Relaxed structures from a DFT study of interstitial F in amorphous In-Ga-Zn oxide (In:Ga:Zn = 2:1:3)

They can include metastable forms and reference structures, such as a clean host or a free molecule. Learned potentials proposed many of the starting structures, and made any amorphous part.

A periodic cell (FGa12In24O90Zn36, charge -1), relaxed in r2SCAN:
163
Lattice="12.6289 0 0 0 12.6289 0 0 0 12.6289" pbc="T T T"
O 4.388 1.409 0.049
O 8.343 2.673 0.093
O 6.185 9.218 0.175
F 4.463 11.213 0.369
O 10.388 4.848 0.513
Zn 4.243 5.585 0.488
O 5.777 4.303 0.592
Zn 11.753 11.861 0.559
O 0.216 7.003 0.728
O 7.704 6.98 0.724
O 0.664 3.7 0.838
O 0.573 0.577 0.925
O 8.725 10.349 0.869
Zn 11.738 8.726 1.102
In 6.575 11.152 1.084
Zn 9.05 1.355 1.239
Zn 9.021 5.873 1.584
O 1.915 10.221 1.749
Zn 1.472 2.246 1.806
In 1.447 5.612 1.811
Zn 4.533 1.052 1.946
In 11.482 3.693 1.938
In 6.03 8.031 1.992
Zn 1.694 12.09 2.082
O 6.17 2.186 2.209
O 4.895 6.269 2.173
O 8.169 0.023 2.349
O 10.932 11.741 2.326
Ga 6.212 4.096 2.411
Ga 9.218 11.108 2.499
O 2.793 1.164 2.738
O 10.084 2.308 2.697
O 5.456 12.154 2.709
O 7.933 4.642 2.842
O 6.765 9.955 2.82
O 9.802 6.821 3.035
O 11.804 8.875 3.002
Ga 2.479 8.977 3.034
O 2.584 4.231 3.075
O 12.435 5.141 3.131
O 2.207 7.133 3.138
O 4.297 9.09 3.078
O 0.126 2.415 3.242
In 11.545 0.749 3.447
Zn 11.693 6.896 3.367
O 0.638 12.106 3.719
In 6.785 0.824 3.845
Ga 5.044 10.643 3.771
O 6.841 7.556 3.867
Zn 9.027 3.368 3.991
O 5.141 4.157 3.951
In 3.862 5.926 3.988
Zn 3.783 2.746 4.064
O 9.155 10.275 4.116
Zn 12.601 10.328 4.183
In 8.358 6.224 4.442
Ga 7.603 9.184 4.394
In 1.001 3.937 4.546
Zn 10.495 8.683 4.646
O 3.544 11.432 4.62
O 1.631 9.35 4.674
In 2.18 0.409 4.774
O 4.975 1.433 5.033
O 7.615 2.487 5.039
O 9.718 4.673 5.303
O 11.973 6.97 5.322
O 6.084 10.009 5.316
O 10.989 0.422 5.396
O 2.288 2.398 5.406
O 8.842 8.076 5.492
O 7.807 12.482 5.496
Zn 6.057 3.677 5.632
O 2.145 5.534 5.584
In 1.352 7.517 5.704
O 11.463 9.997 5.763
Zn 9.939 11.368 5.755
O 7.152 5.25 5.86
O 4.641 6.477 5.912
O 12.198 3.377 5.984
Zn 11.409 5.255 6.082
Zn 5.093 8.456 6.164
In 2.741 10.591 6.372
Ga 7.995 1.431 6.544
O 1.386 12.154 6.54
Ga 11.372 1.811 6.571
O 3.285 8.664 6.737
Zn 8.647 4.556 6.939
In 6.793 11.227 6.965
In 4.612 1.206 7.093
Zn 6.413 6.491 7.059
O 9.668 1.783 7.225
O 4.886 3.465 7.226
O 8.885 10.541 7.194
Zn 1.542 2.492 7.257
In 3.531 5.234 7.3
Zn 8.736 8.475 7.397
O 4.603 11.529 7.365
O 6.664 8.409 7.455
Zn 11.875 9.153 7.483
O 6.646 0.779 7.724
O 0.806 7.926 7.704
O 11.58 5.445 8.018
O 8.663 6.268 7.981
O 12.532 1.625 8.056
O 7.801 3.301 8.085
O 1.898 4.179 8.223
O 2.923 1.395 8.256
In 0.613 12.13 8.545
O 10.421 8.285 8.639
Zn 2.618 8.548 8.63
O 5.714 5.804 8.732
O 2.252 10.625 8.703
Ga 10.293 6.45 8.824
O 11.867 10.571 8.848
In 0.771 6.05 8.923
Zn 9.033 2.19 9.014
O 2.858 6.612 8.975
Zn 9.173 10.942 9.038
O 7.028 10.9 9.084
Ga 4.028 11.009 9.083
In 6.047 3.712 9.178
Zn 6.389 9.035 9.309
Zn 2.979 2.835 9.542
Zn 7.546 6.297 9.605
Zn 12.442 3.011 9.667
O 4.49 9.312 9.698
O 9.103 0.293 9.752
In 6.787 0.115 9.978
Zn 4.249 5.938 10.146
O 4.666 12.336 10.164
O 10.512 2.645 10.312
O 4.259 3.979 10.303
O 12.313 0.178 10.42
O 6.555 2.087 10.399
O 7.541 8.002 10.412
O 9.96 5.8 10.521
O 0.146 7.56 10.519
In 11.435 9.316 10.529
O 0.102 4.811 10.58
Ga 10.637 0.792 10.712
O 1.467 2.42 10.745
O 7.396 4.737 10.781
O 9.529 10.267 10.799
In 9.261 4.015 11.456
Zn 4.681 8.737 11.637
Zn 1.03 0.805 11.672
Zn 1.511 4.072 11.734
O 4.978 6.769 11.7
O 2.244 11.868 11.733
In 11.537 6.246 11.828
Ga 3.943 12.532 11.796
Zn 1.611 7.321 11.871
O 2.726 8.837 11.93
Zn 8.903 11.662 11.987
O 7.087 12.427 12.114
Zn 6.668 5.877 12.163
In 8.434 8.646 12.156
O 10.524 8.134 12.275
In 6.293 2.374 12.437
O 12.492 10.184 12.392
O 10.281 0.367 12.482
O 2.442 5.604 12.512
Ga 1.756 10.242 12.504

A periodic cell (FGa12In24O90Zn36, charge -1), relaxed in HSE06:
163
Lattice="12.6289 0 0 0 12.6289 0 0 0 12.6289" pbc="T T T"
O 4.417 1.405 0.039
O 8.323 2.665 0.08
O 6.162 9.211 0.204
F 4.461 11.232 0.394
O 10.384 4.84 0.512
Zn 4.237 5.611 0.502
O 5.769 4.316 0.615
Zn 11.752 11.871 0.566
O 0.196 6.98 0.73
O 7.708 6.989 0.726
O 0.593 0.562 0.906
O 0.655 3.692 0.851
O 8.725 10.335 0.878
Zn 11.745 8.719 1.094
In 6.577 11.139 1.088
Zn 9.041 1.363 1.238
Zn 9.016 5.878 1.592
Zn 1.454 2.219 1.809
In 1.435 5.604 1.819
O 1.921 10.215 1.75
Zn 4.545 1.042 1.935
In 11.482 3.692 1.935
In 6.026 8.043 2.01
Zn 1.695 12.084 2.089
O 6.167 2.188 2.222
O 4.874 6.308 2.182
O 8.16 0.027 2.346
O 10.915 11.772 2.324
Ga 6.217 4.082 2.421
Ga 9.209 11.12 2.498
O 2.805 1.164 2.741
O 10.086 2.323 2.692
O 5.466 12.154 2.72
O 7.924 4.651 2.848
O 6.763 9.964 2.825
O 9.801 6.813 3.046
O 11.797 8.872 2.999
Ga 2.487 8.97 3.035
O 2.568 4.242 3.088
O 12.431 5.126 3.128
O 2.208 7.129 3.122
O 4.298 9.105 3.098
O 0.113 2.402 3.237
Zn 11.691 6.885 3.37
In 11.535 0.751 3.458
O 0.631 12.106 3.719
In 6.78 0.832 3.844
Ga 5.046 10.654 3.78
O 5.124 4.164 3.939
O 6.854 7.573 3.864
Zn 9.024 3.386 3.995
In 3.847 5.922 3.98
Zn 3.773 2.74 4.064
O 9.154 10.288 4.112
Zn 12.616 10.312 4.192
In 8.355 6.238 4.446
Ga 7.605 9.199 4.395
In 0.991 3.924 4.538
Zn 10.492 8.692 4.629
O 3.546 11.447 4.635
O 1.641 9.333 4.673
In 2.168 0.4 4.771
O 4.984 1.45 5.043
O 7.614 2.491 5.035
O 9.706 4.693 5.307
O 11.981 6.969 5.315
O 6.092 10.022 5.321
O 10.99 0.423 5.398
O 2.266 2.381 5.39
O 8.843 8.088 5.482
O 7.78 12.496 5.493
Zn 6.054 3.691 5.617
O 2.122 5.537 5.577
In 1.342 7.516 5.703
O 11.469 9.986 5.768
Zn 9.955 11.351 5.764
O 7.146 5.267 5.851
O 4.613 6.47 5.909
O 12.18 3.376 5.957
Zn 11.405 5.258 6.083
Zn 5.101 8.459 6.157
In 2.767 10.61 6.385
Ga 7.991 1.438 6.535
O 1.395 12.148 6.543
Ga 11.371 1.816 6.567
O 3.3 8.692 6.733
Zn 8.629 4.575 6.941
In 6.796 11.245 6.962
In 4.638 1.22 7.089
Zn 6.381 6.473 7.068
O 9.665 1.789 7.21
O 4.884 3.494 7.22
O 8.875 10.545 7.196
Zn 1.561 2.465 7.256
In 3.497 5.216 7.27
Zn 8.73 8.463 7.387
O 4.619 11.539 7.369
O 6.659 8.39 7.453
Zn 11.883 9.138 7.492
O 6.653 0.793 7.724
O 0.826 7.914 7.699
O 12.538 1.615 8.036
O 11.598 5.467 8.017
O 8.679 6.274 7.99
O 7.804 3.306 8.089
O 2.965 1.408 8.242
O 1.891 4.167 8.213
In 0.606 12.109 8.532
O 10.425 8.283 8.643
Zn 2.643 8.538 8.611
O 2.268 10.643 8.695
O 5.762 5.799 8.762
Ga 10.306 6.452 8.828
In 0.779 6.05 8.925
O 2.868 6.587 8.947
O 11.902 10.548 8.864
Zn 9.034 2.179 9.003
Zn 9.146 10.942 9.046
O 7.02 10.912 9.072
Ga 4.04 11.01 9.08
In 6.061 3.713 9.171
Zn 6.394 9.034 9.302
Zn 2.978 2.844 9.539
Zn 7.571 6.298 9.621
O 9.102 0.291 9.749
Zn 12.446 3.003 9.673
O 4.493 9.315 9.7
In 6.785 0.112 9.993
Zn 4.267 5.921 10.125
O 4.675 12.325 10.171
O 10.503 2.642 10.315
O 4.284 3.964 10.291
O 12.31 0.197 10.39
O 6.551 2.081 10.395
O 7.529 8.006 10.439
O 9.974 5.783 10.516
O 0.139 7.554 10.522
In 11.432 9.306 10.529
O 0.106 4.818 10.575
Ga 10.632 0.79 10.706
O 1.473 2.424 10.748
O 7.411 4.737 10.809
O 9.541 10.256 10.796
In 9.265 4.01 11.466
Zn 1.039 0.786 11.646
Zn 4.669 8.725 11.644
Zn 1.488 4.072 11.75
O 4.963 6.759 11.694
O 2.263 11.864 11.735
In 11.53 6.245 11.822
Ga 3.96 12.528 11.798
Zn 1.597 7.317 11.891
O 2.71 8.834 11.935
Zn 8.91 11.641 11.992
O 7.089 12.367 12.098
Zn 6.659 5.894 12.169
In 8.439 8.639 12.167
O 10.522 8.129 12.266
In 6.275 2.431 12.409
O 12.495 10.186 12.395
O 10.278 0.361 12.468
O 2.43 5.599 12.539
Ga 1.756 10.245 12.507
